Relaxed structures: P42/nmc ZrO2(101) on F-43m BeSe(111)B

2 cells of ZrO2(101) on 4 of BeSe(111)B, with [010] along [10-1]; the film is strained by +1.4% and −0.1% in the plane and −0.3% along its normal. The learned potential PET-MAD placed the film on the substrate, for up to three pairs of terminations. DFT then relaxed up to 6 Å on each side of the interface, with the rest of the substrate held and the rest of the film rigid, and the same atoms of each slab alone.

The interface (32 Be, 56 O, 32 Se and 28 Zr atoms), relaxed in r2SCAN+rVV10:
148
Lattice="7.291 0 0 -3.6455 6.3142 0 0 0 56" pbc="T T F"
Be 1.823 1.179 6.646
Be 0.113 4.145 6.644
Be 3.534 4.146 6.647
Se -0.087 2.054 6.71
Se 3.734 2.053 6.711
Se -1.821 5.26 6.745
Se 1.824 5.366 6.711
Be 0.005 2.103 8.942
Be 3.645 2.103 8.944
Be 1.826 5.255 8.942
Be -1.821 5.259 9.035
Se 3.654 0 9.729
Se 7.287 0.002 9.73
Se 5.471 3.147 9.73
Se 1.824 3.154 9.736
Be 0 0 11.951
Be 3.646 0 11.951
Be -1.823 3.157 11.951
Be 1.823 3.157 11.951
Se 1.823 1.052 12.695
Se 5.468 1.052 12.695
Se 0 4.209 12.695
Se 3.646 4.209 12.695
Be 1.823 1.052 14.927
Be 5.468 1.052 14.927
Be 0 4.209 14.927
Be 3.646 4.209 14.927
Se 0 2.105 15.671
Se 3.646 2.105 15.671
Se -1.823 5.262 15.671
Se 1.823 5.262 15.671
Be 0 2.105 17.904
Be 3.646 2.105 17.904
Be -1.823 5.262 17.904
Be 1.823 5.262 17.904
Se 0 0 18.648
Se 3.646 0 18.648
Se -1.823 3.157 18.648
Se 1.823 3.157 18.648
Be 0 0 20.88
Be 3.646 0 20.88
Be -1.823 3.157 20.88
Be 1.823 3.157 20.88
Se 1.823 1.052 21.625
Se 5.468 1.052 21.625
Se 0 4.209 21.625
Se 3.646 4.209 21.625
Be -0.001 4.219 23.844
Be 1.831 1.047 23.855
Be 5.458 1.047 23.857
Be 3.644 4.206 23.857
Se 0 2.114 24.598
Se 3.644 2.102 24.599
Se -1.819 5.256 24.589
Se 1.816 5.256 24.591
Be 3.643 2.027 26.824
Be 0.003 2.145 26.797
Be -1.762 5.301 26.809
Be 1.755 5.301 26.813
Se -0.005 0.028 27.553
Se 1.836 3.146 27.663
Se 5.454 3.141 27.653
Se -0.005 6.311 27.659
Be 3.656 4.309 28.447
O 3.661 4.339 29.917
O -0.01 4.272 30.2
O 1.829 0.862 30.35
O 5.434 0.86 30.351
Zr -0.014 6.218 30.77
Zr 1.755 3.061 30.923
Zr 5.492 3.069 30.927
Zr 3.631 6.273 30.93
O -0.016 2.145 31.494
O 3.629 2.351 31.52
O 1.965 4.96 31.745
O -1.974 4.969 31.753
O 3.641 0.061 32.841
O -0.015 0.096 32.985
O 1.775 2.825 33.166
O 5.485 2.825 33.165
Zr 3.63 1.95 33.737
Zr -0.016 1.979 33.791
Zr -1.844 5.123 33.79
Zr 1.818 5.124 33.785
O 3.633 4.247 34.359
O -0.013 4.288 34.373
O 1.852 0.696 34.656
O 5.413 0.696 34.657
O -0.017 2.134 35.831
O 3.628 2.134 35.831
O -1.833 4.839 36.138
O 1.812 4.839 36.138
Zr 1.809 0.839 36.724
Zr 5.455 0.839 36.724
Zr -0.012 4.005 36.715
Zr 3.634 4.005 36.715
O 3.631 0.005 37.304
O 7.276 0.005 37.304
O 1.812 2.709 37.609
O 5.457 2.709 37.609
O -0.017 4.176 38.78
O 3.628 4.176 38.78
O 1.812 0.566 39.087
O 5.458 0.566 39.087
Zr 1.809 2.881 39.672
Zr 5.455 2.881 39.672
Zr -0.012 6.048 39.664
Zr 3.634 6.048 39.664
O -0.015 2.047 40.253
O 3.631 2.047 40.253
O -1.834 4.751 40.558
O 1.812 4.751 40.558
O -0.017 6.218 41.729
O 3.629 6.218 41.729
O 1.812 2.608 42.036
O 5.458 2.608 42.036
Zr -0.012 1.775 42.613
Zr 3.634 1.775 42.613
Zr -1.836 4.923 42.621
Zr 1.809 4.923 42.621
O -0.015 4.089 43.202
O 3.631 4.089 43.202
O 1.812 0.479 43.507
O 5.457 0.479 43.507
O -0.011 1.917 44.677
O 3.635 1.917 44.677
O -1.836 4.647 44.963
O 1.81 4.647 44.963
Zr -0.014 3.797 45.523
Zr 3.632 3.797 45.523
Zr 1.812 0.662 45.585
Zr 5.458 0.662 45.585
O -0.01 6.105 46.163
O 3.635 6.105 46.163
O 1.812 2.535 46.44
O 5.458 2.535 46.44
O -0.011 3.953 47.57
O 3.635 3.953 47.57
O 1.81 0.337 47.819
O 5.456 0.337 47.819
Zr -0.013 5.824 48.387
Zr 3.633 5.824 48.387
Zr 1.814 2.753 48.514
Zr 5.459 2.753 48.514
O -0.01 1.786 49.095
O 3.636 1.786 49.095
O -1.833 4.608 49.345
O 1.813 4.608 49.345

The strained slab of P42/nmc ZrO2(101) alone (56 O and 28 Zr atoms), relaxed in r2SCAN+rVV10:
84
Lattice="7.291 0 0 -3.6455 6.3142 0 0 0 33.6" pbc="T T F"
O -0.217 4.346 7.129
O 3.418 4.352 7.122
O 1.816 0.846 7.4
O 5.46 0.849 7.402
Zr -0.044 6.18 7.983
Zr 3.603 6.179 7.984
Zr -1.691 3.084 8.097
Zr 1.951 3.091 8.094
O 0.052 2.269 8.669
O 3.696 2.276 8.668
O -1.947 4.969 8.91
O 1.702 4.973 8.913
O 3.551 0.083 10.045
O 7.201 0.081 10.048
O 1.859 2.828 10.334
O 5.506 2.826 10.332
Zr 0.046 1.956 10.913
Zr 3.69 1.957 10.912
Zr -1.817 5.122 10.955
Zr 1.829 5.121 10.958
O 0 4.273 11.524
O 3.646 4.271 11.524
O 1.766 0.689 11.812
O 5.41 0.689 11.811
O -0.023 2.128 12.986
O 3.623 2.128 12.986
O -1.839 4.833 13.293
O 1.807 4.833 13.293
Zr 1.804 0.833 13.879
Zr 5.449 0.833 13.879
Zr -0.018 4 13.87
Zr 3.628 4 13.87
O -0.02 6.313 14.459
O 3.625 6.313 14.459
O 1.806 2.703 14.764
O 5.452 2.703 14.764
O -0.023 4.17 15.935
O 3.623 4.17 15.935
O 1.807 0.561 16.242
O 5.452 0.561 16.242
Zr 1.804 2.875 16.828
Zr 5.449 2.875 16.828
Zr -0.018 6.042 16.819
Zr 3.628 6.042 16.819
O -0.02 2.041 17.408
O 3.625 2.041 17.408
O -1.839 4.745 17.713
O 1.806 4.745 17.713
O -0.023 6.212 18.884
O 3.623 6.212 18.884
O 1.807 2.603 19.191
O 5.452 2.603 19.191
Zr -0.017 1.77 19.768
Zr 3.628 1.77 19.768
Zr -1.842 4.917 19.776
Zr 1.804 4.917 19.776
O -0.02 4.083 20.357
O 3.625 4.083 20.357
O 1.806 0.473 20.662
O 5.452 0.473 20.662
O -0.017 1.912 21.832
O 3.629 1.912 21.832
O -1.842 4.641 22.118
O 1.804 4.641 22.118
Zr 1.807 0.657 22.74
Zr 5.452 0.657 22.74
Zr -0.019 3.791 22.678
Zr 3.626 3.791 22.678
O -0.016 6.099 23.318
O 3.63 6.099 23.318
O 1.806 2.529 23.595
O 5.452 2.529 23.595
O -0.017 3.947 24.725
O 3.629 3.947 24.725
O 1.805 0.331 24.974
O 5.45 0.331 24.974
Zr -0.018 5.819 25.542
Zr 3.627 5.819 25.542
Zr 1.808 2.747 25.669
Zr 5.454 2.747 25.669
O -0.015 1.781 26.25
O 3.63 1.781 26.25
O -1.838 4.603 26.5
O 1.807 4.603 26.5

The interface (32 Be, 56 O, 32 Se and 28 Zr atoms), relaxed in r2SCAN+rVV10:
148
Lattice="7.291 0 0 -3.6455 6.3142 0 0 0 60.48" pbc="T T F"
Se 3.652 2.124 7.524
Be 3.648 2.106 9.532
Be 0.002 2.156 10.313
Be -1.768 5.231 10.314
Be 1.775 5.229 10.315
Se -3.641 6.309 10.515
Se 3.648 0.044 10.58
Se 1.864 3.13 10.584
Se 5.432 3.132 10.58
Be -1.818 3.155 12.862
Be 1.824 3.155 12.865
Be -3.644 6.311 12.877
Be 0.003 6.311 12.862
Se 1.824 1.049 13.571
Se 5.472 1.05 13.57
Se 0.003 4.208 13.582
Se 3.649 4.208 13.571
Be 1.823 1.052 15.817
Be 5.468 1.052 15.817
Be 0 4.209 15.817
Be 3.646 4.209 15.817
Se 0 2.105 16.561
Se 3.646 2.105 16.561
Se -1.823 5.262 16.561
Se 1.823 5.262 16.561
Be 0 2.105 18.794
Be 3.646 2.105 18.794
Be -1.823 5.262 18.794
Be 1.823 5.262 18.794
Se 0 0 19.538
Se 3.646 0 19.538
Se -1.823 3.157 19.538
Se 1.823 3.157 19.538
Be 0 0 21.77
Be 3.646 0 21.77
Be -1.823 3.157 21.77
Be 1.823 3.157 21.77
Se 1.823 1.052 22.514
Se 5.468 1.052 22.514
Se 0 4.209 22.514
Se 3.646 4.209 22.514
Be 1.823 1.052 24.747
Be 5.468 1.052 24.747
Be 0 4.209 24.747
Be 3.646 4.209 24.747
Se 0 2.105 25.491
Se 3.646 2.105 25.491
Se -1.823 5.262 25.491
Se 1.823 5.262 25.491
Be -0.073 2.118 27.73
Be 3.728 2.153 27.722
Be -1.85 5.194 27.731
Be 1.84 5.274 27.718
Se 1.808 3.16 28.424
Se -0.007 6.303 28.425
Se 3.632 6.309 28.461
Se -1.801 3.172 28.574
Be 3.608 0.423 30.521
Be 2.166 2.922 30.52
Be 3.59 6.289 30.673
Se 1.757 1.021 31.422
Se 5.391 0.914 31.567
Se 3.479 4.223 31.568
Be 5.384 3.118 31.803
O -1.035 3.623 32.862
O 0.047 0.04 33.892
O 1.68 3.046 34.004
O -0.178 6.265 34.005
Zr 1.771 1.035 34.356
Zr 5.404 0.886 34.496
Zr -0.052 4.192 34.496
Zr 3.459 4.255 34.496
O 4.023 2.335 34.866
O 1.797 5.259 35.134
O -0.437 2.159 35.305
O -2.006 4.876 35.305
O 1.909 1.116 36.385
O 0.043 4.249 36.654
O 5.144 0.86 36.761
O 3.306 4.044 36.761
Zr -0.164 2.062 37.348
Zr -1.952 5.159 37.348
Zr 3.512 2.04 37.378
Zr 1.675 5.189 37.397
O 0.06 0.047 37.917
O 5.449 3.158 37.961
O 1.51 2.912 38.261
O -0.383 6.191 38.262
O 3.636 2.117 39.429
O 1.813 5.274 39.429
O -0.398 1.885 39.736
O -2.221 5.042 39.736
Zr 1.605 3.045 40.321
Zr 5.26 3.048 40.313
Zr -0.217 6.202 40.321
Zr 3.437 6.205 40.313
O 1.793 1.05 40.902
O -0.029 4.207 40.902
O 5.049 0.821 41.207
O 3.226 3.978 41.207
O 5.405 3.138 42.378
O 3.582 6.295 42.378
O 1.371 2.906 42.685
O -0.452 6.063 42.685
Zr 1.56 0.912 43.262
Zr 5.197 0.909 43.27
Zr -0.263 4.069 43.262
Zr 3.374 4.066 43.27
O 3.562 2.071 43.851
O 1.739 5.229 43.851
O -0.474 1.842 44.156
O -2.297 4.999 44.156
O 1.705 1.002 45.326
O -0.118 4.159 45.326
O 4.962 0.77 45.634
O 3.139 3.927 45.634
Zr -0.326 1.93 46.219
Zr 3.328 1.933 46.211
Zr -2.149 5.087 46.219
Zr 1.506 5.09 46.211
O 5.33 3.092 46.8
O 3.508 6.25 46.8
O 1.294 2.863 47.105
O -0.528 6.02 47.105
O 3.452 2.004 48.275
O 1.629 5.161 48.275
O -0.565 1.792 48.56
O -2.388 4.949 48.56
Zr 5.078 2.946 49.12
Zr 3.256 6.103 49.12
Zr 1.454 2.954 49.183
Zr -0.369 6.111 49.183
O 1.611 0.94 49.761
O -0.212 4.097 49.761
O 4.898 0.733 50.038
O 3.075 3.89 50.038
O 5.215 3.021 51.168
O 3.392 6.178 51.168
O 1.171 2.793 51.416
O -0.652 5.95 51.416
Zr 1.366 0.801 51.985
Zr -0.457 3.958 51.985
Zr 5.088 0.841 52.112
Zr 3.265 3.998 52.112
O 3.339 1.937 52.692
O 1.516 5.094 52.692
O -0.597 1.77 52.943
O -2.42 4.927 52.943
